Relaxed structures: Fm-3m Pt(111) on Cmc21 Al4CO4(110)

13 cells of Pt(111) on 2 of Al4CO4(110), with [13-4] along [1-10]; the film is strained by +4.4% and +2.2% in the plane and −3.9% along its normal. The learned potential PET-MAD placed the film on the substrate, for up to three pairs of terminations. DFT then relaxed up to 6 Å on each side of the interface, with the rest of the substrate held and the rest of the film rigid, and the same atoms of each slab alone.

The interface (Al64C16O64Pt78), relaxed in r2SCAN+rVV10:
222
Lattice="-10.2521 0 0 -5.126 -9.0732 0 0 0 46.08" pbc="T T F"
O -9.778 -6.268 7.08
O -4.652 -6.268 7.08
Al -10.988 -7.149 7.903
Al -5.862 -7.149 7.903
Al -8.719 -5.441 8.104
Al -3.593 -5.441 8.104
O -10.612 -8.732 8.367
O -5.486 -8.732 8.367
C -12.26 -6.107 8.892
C -7.134 -6.107 8.892
O -9.672 -4.179 8.935
O -4.546 -4.179 8.935
O -7.185 -3.065 9.034
O -2.059 -3.065 9.034
Al -11.382 -4.448 9.508
Al -6.256 -4.448 9.508
Al -8.778 -2.738 9.481
Al -3.652 -2.738 9.481
Al -5.348 -0.024 10.043
Al -0.222 -0.024 10.043
Al -12.91 -7.204 10.332
Al -7.784 -7.204 10.332
O -12.122 -8.768 10.718
O -6.996 -8.768 10.718
O -9.516 -7.676 10.74
O -4.39 -7.676 10.74
C -9.52 -1.584 10.748
C -4.394 -1.584 10.748
O -11.156 -4.259 11.301
O -6.03 -4.259 11.301
Al -8.077 -0.731 11.717
Al -2.951 -0.731 11.717
O -12.916 -6.348 11.908
O -7.79 -6.348 11.908
Al -10.602 -2.643 11.89
Al -5.476 -2.643 11.89
Al -9.272 -7.18 12.49
Al -4.146 -7.18 12.49
O -6.955 -1.83 12.483
O -1.829 -1.83 12.483
Al -11.774 -5.276 12.674
Al -6.648 -5.276 12.674
O -13.774 -8.774 13.1
O -8.648 -8.774 13.1
C -10.342 -6.13 13.652
C -5.216 -6.13 13.652
O -7.719 -4.238 13.727
O -2.593 -4.238 13.727
O -10.336 -3.131 13.656
O -5.21 -3.131 13.656
Al -6.938 -2.641 14.072
Al -1.812 -2.641 14.072
Al -9.399 -4.546 14.288
Al -4.273 -4.546 14.288
Al -8.539 -0.009 14.868
Al -3.413 -0.009 14.868
Al -10.999 -7.178 15.084
Al -5.873 -7.178 15.084
O -10.218 -8.774 15.429
O -5.092 -8.774 15.429
O -12.728 -7.668 15.5
O -7.602 -7.668 15.5
C -7.595 -1.593 15.504
C -2.469 -1.593 15.504
O -9.29 -4.238 16.055
O -4.163 -4.238 16.055
Al -6.161 -0.736 16.471
Al -1.035 -0.736 16.471
O -10.983 -6.365 16.676
O -5.857 -6.365 16.676
Al -8.676 -2.641 16.65
Al -3.55 -2.641 16.65
O -10.159 -1.828 17.232
O -5.033 -1.828 17.232
Al -12.466 -7.178 17.258
Al -7.34 -7.178 17.258
Al -9.855 -5.273 17.437
Al -4.729 -5.273 17.437
O -11.852 -8.774 17.853
O -6.727 -8.774 17.853
C -13.547 -6.13 18.404
C -8.421 -6.13 18.404
O -8.414 -3.131 18.408
O -3.288 -3.131 18.408
O -10.924 -4.238 18.479
O -5.798 -4.238 18.479
Al -10.142 -2.641 18.825
Al -5.016 -2.641 18.825
Al -12.603 -4.546 19.04
Al -7.477 -4.546 19.04
Al -6.617 -0.009 19.62
Al -1.491 -0.009 19.62
Al -14.204 -7.178 19.836
Al -9.078 -7.178 19.836
O -13.423 -8.774 20.181
O -8.297 -8.774 20.181
O -10.806 -7.668 20.252
O -5.68 -7.668 20.252
C -10.8 -1.593 20.256
C -5.674 -1.593 20.256
O -12.488 -4.237 20.803
O -7.346 -4.24 20.814
Al -9.362 -0.749 21.233
Al -4.245 -0.736 21.225
O -9.059 -6.377 21.439
O -3.949 -6.362 21.429
Al -6.714 -2.656 21.439
Al -1.621 -2.64 21.405
Al -10.554 -7.181 22.005
Al -5.424 -7.178 22.01
O -8.202 -1.825 21.994
O -3.093 -1.798 21.998
Al -13.072 -5.261 22.176
Al -7.94 -5.258 22.185
O -15.132 -8.791 22.584
O -10.007 -8.794 22.596
C -11.654 -6.148 23.154
C -6.509 -6.113 23.171
O -9.023 -4.242 23.2
O -3.887 -4.212 23.175
O -11.626 -3.159 23.151
O -6.489 -3.18 23.23
Al -8.23 -2.668 23.572
Al -3.079 -2.649 23.568
Al -10.692 -4.592 23.813
Al -5.492 -4.615 23.886
Al -14.983 -8.966 24.377
Al -9.862 -8.983 24.38
Al -7.289 -7.226 24.447
Al -12.412 -7.255 24.465
O -14.025 -7.583 24.853
O -8.878 -7.628 24.893
C -9.012 -1.557 24.907
C -3.82 -1.536 24.946
O -11.539 -8.721 25.006
O -6.399 -8.644 24.988
O -10.611 -4.317 25.52
O -5.051 -4.44 25.615
Al -7.508 -0.819 25.849
Al -2.432 -0.596 25.915
Al -10.097 -2.736 25.974
Al -4.862 -2.75 26.003
O -6.535 -2.247 26.18
O -1.32 -1.872 26.404
Pt -4.633 -4.874 27.909
Pt -8.086 -8.277 28.048
Pt -10.858 -8.737 28.149
Pt -5.337 -7.514 28.123
Pt -12.797 -6.778 28.072
Pt -10.018 -6.112 28.109
Pt -7.351 -5.542 28.136
Pt -12.032 -4.149 28.135
Pt -3.858 -1.872 28.136
Pt -8.443 -0.345 28.119
Pt -9.21 -3.342 28.245
Pt -6.591 -2.511 28.203
Pt -0.889 -1.181 28.272
Pt -3.422 -3.511 30.243
Pt -4.198 -6.211 30.269
Pt -11.638 -5.615 30.348
Pt -6.162 -4.165 30.266
Pt -12.456 -8.329 30.378
Pt -9.649 -7.686 30.366
Pt -6.912 -7.037 30.353
Pt -8.863 -4.956 30.385
Pt -10.891 -2.865 30.373
Pt -8.12 -2.051 30.379
Pt -5.362 -1.353 30.36
Pt -2.602 -0.727 30.375
Pt -10.102 -0.029 30.366
Pt -6.541 -8.587 32.524
Pt -14.069 -7.83 32.479
Pt -11.285 -7.179 32.511
Pt -8.492 -6.519 32.518
Pt -5.756 -5.757 32.485
Pt -3.005 -5.083 32.463
Pt -10.477 -4.424 32.509
Pt -7.714 -3.703 32.502
Pt -4.959 -3.007 32.466
Pt -2.225 -2.339 32.5
Pt -9.715 -1.612 32.512
Pt -6.947 -0.895 32.508
Pt -4.181 -0.214 32.518
Pt -10.89 -8.803 34.648
Pt -8.129 -8.105 34.648
Pt -5.369 -7.407 34.648
Pt -12.861 -6.709 34.648
Pt -10.101 -6.011 34.648
Pt -7.341 -5.313 34.648
Pt -4.581 -4.615 34.648
Pt -12.072 -3.917 34.648
Pt -9.312 -3.22 34.648
Pt -6.552 -2.522 34.648
Pt -3.792 -1.824 34.648
Pt -1.032 -1.126 34.648
Pt -8.524 -0.428 34.648
Pt -15.235 -9.025 36.807
Pt -12.475 -8.327 36.807
Pt -9.714 -7.629 36.807
Pt -6.954 -6.931 36.807
Pt -4.194 -6.233 36.807
Pt -11.686 -5.535 36.807
Pt -8.926 -4.837 36.807
Pt -6.166 -4.139 36.807
Pt -3.405 -3.441 36.807
Pt -10.897 -2.743 36.807
Pt -8.137 -2.045 36.807
Pt -5.377 -1.347 36.807
Pt -2.617 -0.649 36.807
Pt -6.566 -8.547 39.003
Pt -14.058 -7.849 39.003
Pt -11.298 -7.151 39.003
Pt -8.538 -6.454 39.003
Pt -5.777 -5.756 39.003
Pt -3.017 -5.058 39.003
Pt -10.509 -4.36 39.003
Pt -7.749 -3.662 39.003
Pt -4.989 -2.964 39.003
Pt -2.229 -2.266 39.003
Pt -9.72 -1.568 39.003
Pt -6.96 -0.87 39.003
Pt -4.2 -0.172 39.003

The strained slab of Fm-3m Pt(111) alone (Pt78), relaxed in r2SCAN+rVV10:
78
Lattice="-10.2521 0 0 -5.126 -9.0732 0 0 0 24" pbc="T T F"
Pt -10.877 -8.907 6.591
Pt -8.118 -8.209 6.591
Pt -5.357 -7.51 6.591
Pt -12.848 -6.811 6.591
Pt -10.088 -6.113 6.59
Pt -7.329 -5.415 6.59
Pt -4.569 -4.72 6.59
Pt -12.06 -4.021 6.59
Pt -9.3 -3.325 6.59
Pt -6.54 -2.628 6.59
Pt -3.78 -1.929 6.59
Pt -1.02 -1.231 6.591
Pt -8.511 -0.533 6.591
Pt -12.458 -8.421 8.788
Pt -9.698 -7.723 8.788
Pt -6.938 -7.025 8.788
Pt -4.177 -6.328 8.789
Pt -11.668 -5.629 8.79
Pt -8.908 -4.932 8.79
Pt -6.148 -4.234 8.79
Pt -3.388 -3.537 8.789
Pt -10.88 -2.838 8.789
Pt -8.12 -2.14 8.789
Pt -5.361 -1.442 8.788
Pt -2.601 -0.744 8.788
Pt -10.092 -0.046 8.788
Pt -6.556 -8.635 10.934
Pt -14.047 -7.937 10.934
Pt -11.287 -7.239 10.934
Pt -8.527 -6.541 10.935
Pt -5.767 -5.843 10.934
Pt -3.007 -5.145 10.935
Pt -10.499 -4.447 10.935
Pt -7.738 -3.749 10.935
Pt -4.978 -3.051 10.934
Pt -2.218 -2.353 10.934
Pt -9.71 -1.654 10.934
Pt -6.95 -0.957 10.934
Pt -4.19 -0.259 10.934
Pt -10.9 -8.852 13.082
Pt -8.14 -8.154 13.082
Pt -5.38 -7.456 13.082
Pt -12.872 -6.758 13.082
Pt -10.111 -6.061 13.082
Pt -7.351 -5.363 13.082
Pt -4.591 -4.665 13.082
Pt -12.083 -3.967 13.082
Pt -9.323 -3.269 13.082
Pt -6.563 -2.571 13.082
Pt -3.802 -1.873 13.082
Pt -1.042 -1.175 13.082
Pt -8.534 -0.477 13.082
Pt -12.485 -8.376 15.24
Pt -9.725 -7.678 15.24
Pt -6.965 -6.98 15.24
Pt -4.204 -6.282 15.24
Pt -11.696 -5.584 15.24
Pt -8.936 -4.886 15.24
Pt -6.176 -4.188 15.24
Pt -3.416 -3.49 15.24
Pt -10.908 -2.792 15.24
Pt -8.148 -2.094 15.24
Pt -5.387 -1.397 15.24
Pt -2.627 -0.699 15.24
Pt -10.119 -0.001 15.24
Pt -6.577 -8.597 17.436
Pt -14.068 -7.899 17.436
Pt -11.308 -7.201 17.436
Pt -8.548 -6.503 17.436
Pt -5.788 -5.805 17.436
Pt -3.028 -5.107 17.436
Pt -10.52 -4.409 17.436
Pt -7.759 -3.711 17.436
Pt -4.999 -3.013 17.436
Pt -2.239 -2.315 17.436
Pt -9.731 -1.617 17.436
Pt -6.971 -0.919 17.436
Pt -4.211 -0.221 17.436
